Relaxed surfaces of N2FRbU (P4/mmm)

Miller indices refer to the conventional cell with roughly a = 4.2 Å, c = 4.7 Å. A slab's termination, or an adsorbate's site, needn't be the most stable one. Unless it was free, the lattice is the bulk crystal's, which may come from another functional.

A (001) slab (3 F, 6 N, 3 Rb and 3 U atoms), relaxed in r2SCAN with the first 5 atoms held:
15
Lattice="4.1525 0 0 0 4.1525 0 0 0 27.9659" pbc="T T F"
F 0 0 12.776
Rb 2.076 2.076 12.776
U 0 0 15.19
N 2.076 0 15.19
N 0 2.076 15.19
F 0 0 8.017
Rb 2.076 2.076 8.048
N 2.076 0 10.334
N 0 2.076 10.334
U 0 0 10.35
F 0 0 17.614
Rb 2.076 2.076 17.606
U 0 0 19.986
N 2.076 0 19.954
N 0 2.076 19.954

A (103) slab (14 F, 28 N, 14 Rb and 14 U atoms), relaxed in r2SCAN with the first 24 atoms held:
70
Lattice="8.305 0 0 0 13.3598 0 0 0 26.401" pbc="T T F"
N 0 4.551 11.7
N 4.153 4.551 11.7
F 0 11.231 11.7
F 4.153 11.231 11.7
U 0 2.615 12.45
N 2.076 2.615 12.45
U 4.153 2.615 12.45
N 6.229 2.615 12.45
Rb 2.076 9.295 12.45
Rb 6.229 9.295 12.45
N 0 0.679 13.2
N 4.153 0.679 13.2
F 0 7.359 13.2
F 4.153 7.359 13.2
Rb 2.076 5.423 13.951
Rb 6.229 5.423 13.951
U 0 12.103 13.951
N 2.076 12.103 13.951
U 4.153 12.103 13.951
N 6.229 12.103 13.951
F 0 3.487 14.701
F 4.153 3.487 14.701
N 0 10.167 14.701
N 4.153 10.167 14.701
N 2.076 0.552 7.162
U 2.076 12.198 7.561
Rb 2.076 7.284 7.951
N 2.076 10.29 8.159
F 0.137 5.521 8.863
F 4.015 5.521 8.863
N 0.296 12.084 8.877
N 3.857 12.084 8.877
Rb 2.076 3.298 9.13
N 6.229 10.328 9.317
Rb 6.229 3.709 9.39
U 4.167 10.303 9.458
U 8.29 10.303 9.458
N 0.136 8.493 10.135
N 4.016 8.493 10.135
F 4.185 1.891 10.304
F 8.273 1.891 10.304
Rb 6.229 13.291 10.611
U 0.005 6.429 10.932
U 4.148 6.429 10.932
Rb 2.076 0.004 11.036
N 2.076 6.488 10.996
N 6.229 6.5 10.958
Rb 6.229 1.355 15.365
N 2.076 8.219 15.443
N 6.229 8.231 15.405
U 4.158 8.289 15.469
U 8.3 8.289 15.469
Rb 2.076 1.427 15.79
F 0.032 12.828 16.097
F 4.12 12.828 16.097
N 4.289 6.225 16.266
N 8.169 6.225 16.266
U 0.015 4.416 16.943
U 4.138 4.416 16.943
Rb 2.076 11.009 17.011
N 2.076 4.39 17.084
Rb 6.229 11.42 17.271
N 4.449 2.634 17.524
N 8.009 2.634 17.524
F 4.29 9.197 17.538
F 8.168 9.197 17.538
N 6.229 4.429 18.242
Rb 6.229 7.434 18.45
U 6.229 2.521 18.84
N 6.229 0.806 19.239

A (100) slab (8 F, 16 N, 8 Rb and 8 U atoms), relaxed in r2SCAN with the first 16 atoms held:
40
Lattice="4.8264 0 0 0 8.305 0 0 0 32.5101" pbc="T T F"
F 0 0 14.179
U 2.413 0 14.179
N 2.413 2.076 14.179
F 0 4.153 14.179
U 2.413 4.153 14.179
N 2.413 6.229 14.179
N 2.413 0 16.255
Rb 0 2.076 16.255
N 2.413 4.153 16.255
Rb 0 6.229 16.255
F 0 0 18.331
U 2.413 0 18.331
N 2.413 2.076 18.331
F 0 4.153 18.331
U 2.413 4.153 18.331
N 2.413 6.229 18.331
Rb 0 6.784 7.69
N 2.413 8.288 8.21
N 2.413 5.947 9.77
F 0 4.165 9.911
U 2.413 8.302 10
N 2.413 2.271 10.057
U 2.413 4.113 10.055
F 0 8.192 10.075
Rb 0 2.071 12.049
N 2.413 8.264 11.995
Rb 0 6.202 12.075
N 2.413 4.201 12.186
N 2.413 0.049 20.324
Rb 0 2.05 20.435
N 2.413 4.111 20.515
Rb 0 6.224 20.461
F 0 4.039 22.435
U 2.413 4.149 22.51
N 2.413 6.424 22.453
U 2.413 8.265 22.455
F 0 0.013 22.6
N 2.413 1.794 22.74
N 2.413 4.136 24.3
Rb 0 2.632 24.821

A (110) slab (5 F, 10 N, 5 Rb and 5 U atoms), relaxed in r2SCAN with the first 13 atoms held:
25
Lattice="4.8264 0 0 0 5.8726 0 0 0 30.5814" pbc="T T F"
F 0 0 12.354
U 2.413 0 12.354
Rb 0 2.936 12.354
N 2.413 1.468 13.823
N 2.413 4.404 13.823
Rb 0 0 15.291
F 0 2.936 15.291
U 2.413 2.936 15.291
N 2.413 1.468 16.759
N 2.413 4.404 16.759
F 0 0 18.227
U 2.413 0 18.227
Rb 0 2.936 18.227
N 2.413 1.703 8.133
Rb 0 0.133 8.974
U 2.413 2.901 9.434
F 0 3.049 9.393
N 2.413 4.355 10.675
N 2.413 1.367 10.994
N 2.413 1.367 19.587
N 2.413 4.355 19.906
U 2.413 2.901 21.147
F 0 3.049 21.188
Rb 0 0.133 21.607
N 2.413 1.703 22.448

A (102) slab (12 F, 24 N, 12 Rb and 12 U atoms), relaxed in r2SCAN with the first 26 atoms held:
60
Lattice="8.305 0 0 0 9.6056 0 0 0 28.4187" pbc="T T F"
U 0 3.638 12.123
N 2.076 3.638 12.123
U 4.153 3.638 12.123
N 6.229 3.638 12.123
F 0 8.44 12.123
F 4.153 8.44 12.123
N 0 1.842 13.166
N 4.153 1.842 13.166
Rb 2.076 6.645 13.166
Rb 6.229 6.645 13.166
U 0 0.047 14.209
N 2.076 0.047 14.209
U 4.153 0.047 14.209
N 6.229 0.047 14.209
F 0 4.85 14.209
F 4.153 4.85 14.209
Rb 2.076 3.055 15.253
Rb 6.229 3.055 15.253
N 0 7.858 15.253
N 4.153 7.858 15.253
F 0 1.26 16.296
F 4.153 1.26 16.296
U 0 6.063 16.296
N 2.076 6.063 16.296
U 4.153 6.063 16.296
N 6.229 6.063 16.296
N 6.279 0.885 7.366
U 6.312 8.815 7.921
F 3.908 5.721 8.105
Rb 6.075 3.773 8.621
N 6.368 7.05 8.917
Rb 2.056 4.043 8.966
N 4.44 8.789 9.05
N 8.104 8.925 9.22
U 4.165 7.07 9.877
N 2.081 7.163 9.982
F 4.11 2.559 10.138
F 8.298 2.596 10.138
U 0.048 7.229 10.073
Rb 2.129 0.628 10.738
N 4.245 5.451 11.043
N 8.244 5.497 11.036
Rb 6.206 0.808 11.108
Rb 2.054 8.892 17.311
N 0.093 4.249 17.376
N 4.092 4.203 17.382
Rb 6.282 9.072 17.681
U 4.2 2.471 18.346
F 4.145 7.104 18.281
F 8.263 7.141 18.281
N 6.234 2.537 18.436
U 0.013 2.63 18.541
N 3.951 0.775 19.199
N 0.288 0.911 19.368
N 2.216 2.65 19.502
Rb 6.209 5.657 19.453
Rb 1.923 5.927 19.797
F 8.06 3.979 20.314
U 2.159 0.885 20.498
N 2.126 8.815 21.053

A (101) slab (10 F, 20 N, 10 Rb and 10 U atoms), relaxed in r2SCAN with the first 26 atoms held:
50
Lattice="6.3669 0 0 0 8.305 0 0 0 31.6389" pbc="T T F"
U 5.488 0 12.672
Rb 2.304 2.076 12.672
N 5.488 2.076 12.672
U 5.488 4.153 12.672
Rb 2.304 6.229 12.672
N 5.488 6.229 12.672
F 0.95 0 14.246
N 4.134 0 14.246
F 0.95 4.153 14.246
N 4.134 4.153 14.246
U 2.78 0 15.819
N 2.78 2.076 15.819
Rb 5.963 2.076 15.819
U 2.78 4.153 15.819
N 2.78 6.229 15.819
Rb 5.963 6.229 15.819
N 1.425 0 17.393
F 4.609 0 17.393
N 1.425 4.153 17.393
F 4.609 4.153 17.393
U 0.071 0 18.967
N 0.071 2.076 18.967
Rb 3.255 2.076 18.967
U 0.071 4.153 18.967
N 0.071 6.229 18.967
Rb 3.255 6.229 18.967
F 6.328 0 8.217
N 3.28 4.153 8.397
Rb 5.068 2.087 9.379
Rb 5.068 6.218 9.379
U 1.765 0 9.536
N 1.907 1.861 9.465
N 1.907 6.444 9.465
U 1.942 4.153 9.557
N 0.506 4.153 10.925
F 3.731 0 10.997
N 0.481 0 11.241
F 3.622 4.153 11.235
F 1.937 0 20.404
N 5.078 4.153 20.398
F 1.828 4.153 20.642
N 5.053 0 20.714
U 3.618 0 22.081
U 3.794 4.153 22.103
N 3.653 2.291 22.174
N 3.653 6.014 22.174
Rb 0.491 2.066 22.26
Rb 0.491 6.239 22.26
N 2.279 0 23.242
F 5.598 4.153 23.421

A (103) slab (14 F, 28 N, 14 Rb and 14 U atoms), relaxed in r2SCAN with the first 26 atoms held:
70
Lattice="8.305 0 0 0 13.3598 0 0 0 26.401" pbc="T T F"
Rb 2.076 3.68 11.7
Rb 6.229 3.68 11.7
U 0 10.36 11.7
N 2.076 10.36 11.7
U 4.153 10.36 11.7
N 6.229 10.36 11.7
F 0 1.744 12.45
F 4.153 1.744 12.45
N 0 8.423 12.45
N 4.153 8.423 12.45
U 0 6.487 13.2
N 2.076 6.487 13.2
U 4.153 6.487 13.2
N 6.229 6.487 13.2
Rb 2.076 13.167 13.2
Rb 6.229 13.167 13.2
N 0 4.551 13.951
N 4.153 4.551 13.951
F 0 11.231 13.951
F 4.153 11.231 13.951
U 0 2.615 14.701
N 2.076 2.615 14.701
U 4.153 2.615 14.701
N 6.229 2.615 14.701
Rb 2.076 9.295 14.701
Rb 6.229 9.295 14.701
N 4.153 6.462 8.129
F 0 13.197 8.166
U 0 4.621 8.738
N 1.809 4.837 8.658
U 4.153 4.789 8.707
N 6.496 4.837 8.658
Rb 2.029 11.4 8.786
Rb 6.276 11.4 8.786
N 4.153 3.039 9.444
F 0 9.59 9.524
F 4.153 9.632 9.524
N 0 2.695 9.63
Rb 2.167 7.662 10.078
Rb 6.138 7.662 10.078
U 0 0.842 10.177
N 2.239 0.878 10.194
U 4.153 0.918 10.231
N 6.066 0.878 10.194
F 0 5.69 10.866
N 4.153 12.217 10.89
N 0 12.39 10.941
F 4.153 5.622 10.967
F 0 7.353 15.434
N 4.153 0.585 15.46
N 0 0.758 15.511
F 4.153 7.285 15.535
U 0 12.056 16.17
N 1.914 12.097 16.207
U 4.153 12.133 16.224
N 6.391 12.097 16.207
Rb 1.985 5.313 16.323
Rb 6.32 5.313 16.323
N 4.153 10.28 16.771
F 0 3.343 16.877
F 4.153 3.385 16.877
N 0 9.936 16.957
Rb 2.123 1.575 17.615
Rb 6.182 1.575 17.615
N 2.344 8.138 17.743
N 5.961 8.138 17.743
U 0 8.186 17.694
U 4.153 8.354 17.663
F 4.153 13.137 18.235
N 0 6.513 18.272

A (113) slab (8 F, 16 N, 8 Rb and 8 U atoms), relaxed in r2SCAN with the first 14 atoms held:
40
Lattice="5.8726 0 0 2.9363 10.0444 0 0 0 27.1872" pbc="T T F"
Rb 2.936 2.319 12.183
F 5.873 2.319 12.183
N 4.404 7.341 12.183
N 7.341 7.341 12.183
U 2.936 6.054 12.888
N 1.468 4.766 13.594
N 4.404 4.766 13.594
Rb 2.936 9.788 13.594
F 5.873 9.788 13.594
U 5.873 3.479 14.299
N 1.468 2.191 15.004
N 4.404 2.191 15.004
F 2.936 7.213 15.004
Rb 5.873 7.213 15.004
N 2.007 5.095 7.966
Rb 5.914 9.962 8.014
F 3.03 10.024 8.084
U 2.91 3.747 8.655
N 4.251 2.558 9.171
Rb 2.928 7.546 9.316
N 1.344 2.425 9.41
F 5.874 7.593 9.462
U 5.904 1.166 10.029
F 3.03 4.901 10.748
Rb 5.931 5 10.686
N 7.5 10.028 10.691
N 4.589 9.889 10.824
U 5.895 8.629 11.494
U 2.957 0.917 15.727
N 4.563 9.681 16.346
Rb 2.993 4.544 16.487
F 5.953 4.608 16.465
N 7.545 9.568 16.489
U 2.985 8.349 17.073
F 2.911 2.035 17.661
N 4.262 7.079 17.678
Rb 5.83 2.021 17.927
N 7.241 6.945 17.859
U 5.879 5.855 18.518
N 5.013 4.519 19.271
